Relaxed crystal structures

Ti4TaC4 (I4/m), relaxed in r2SCAN:
{"group": "I4/m", "cell": {"a": 6.916, "c": 4.305}, "sites": [["Ti", "8h", 0.1852, 0.3892, 0], ["Ta", "2a", 0, 0, 0], ["C", "8h", 0.0985, 0.7017, 0]]}

Ti4TaC4 (C2/m), relaxed in r2SCAN:
{"group": "C2/m", "cell": {"a": 10.232, "b": 3.099, "c": 7.532, "beta": 119.77}, "sites": [["Ta", "2a", 0, 0, 0], ["Ti", "4i", 0.2031, 0, 0.81], ["Ti", "4i", 0.3899, 0, 0.6094], ["C", "4i", 0.2044, 0, 0.3059], ["C", "4i", 0.399, 0, 0.1048]]}

Zr2Ta2C3 (C2/m), relaxed in r2SCAN:
{"group": "C2/m", "cell": {"a": 10.58, "b": 3.192, "c": 5.649, "beta": 98.08}, "sites": [["Zr", "4i", 0.129, 0, 0.3767], ["Ta", "4i", 0.372, 0, 0.0999], ["C", "2a", 0, 0, 0], ["C", "4i", 0.25, 0, 0.7599]]}

Ti2Ta2C3 (C2/m), relaxed in r2SCAN:
{"group": "C2/m", "cell": {"a": 10.176, "b": 3.112, "c": 5.352, "beta": 99.86}, "sites": [["Ta", "4i", 0.1303, 0, 0.366], ["Ti", "4i", 0.3739, 0, 0.1131], ["C", "2a", 0, 0, 0], ["C", "4i", 0.2509, 0, 0.7519]]}
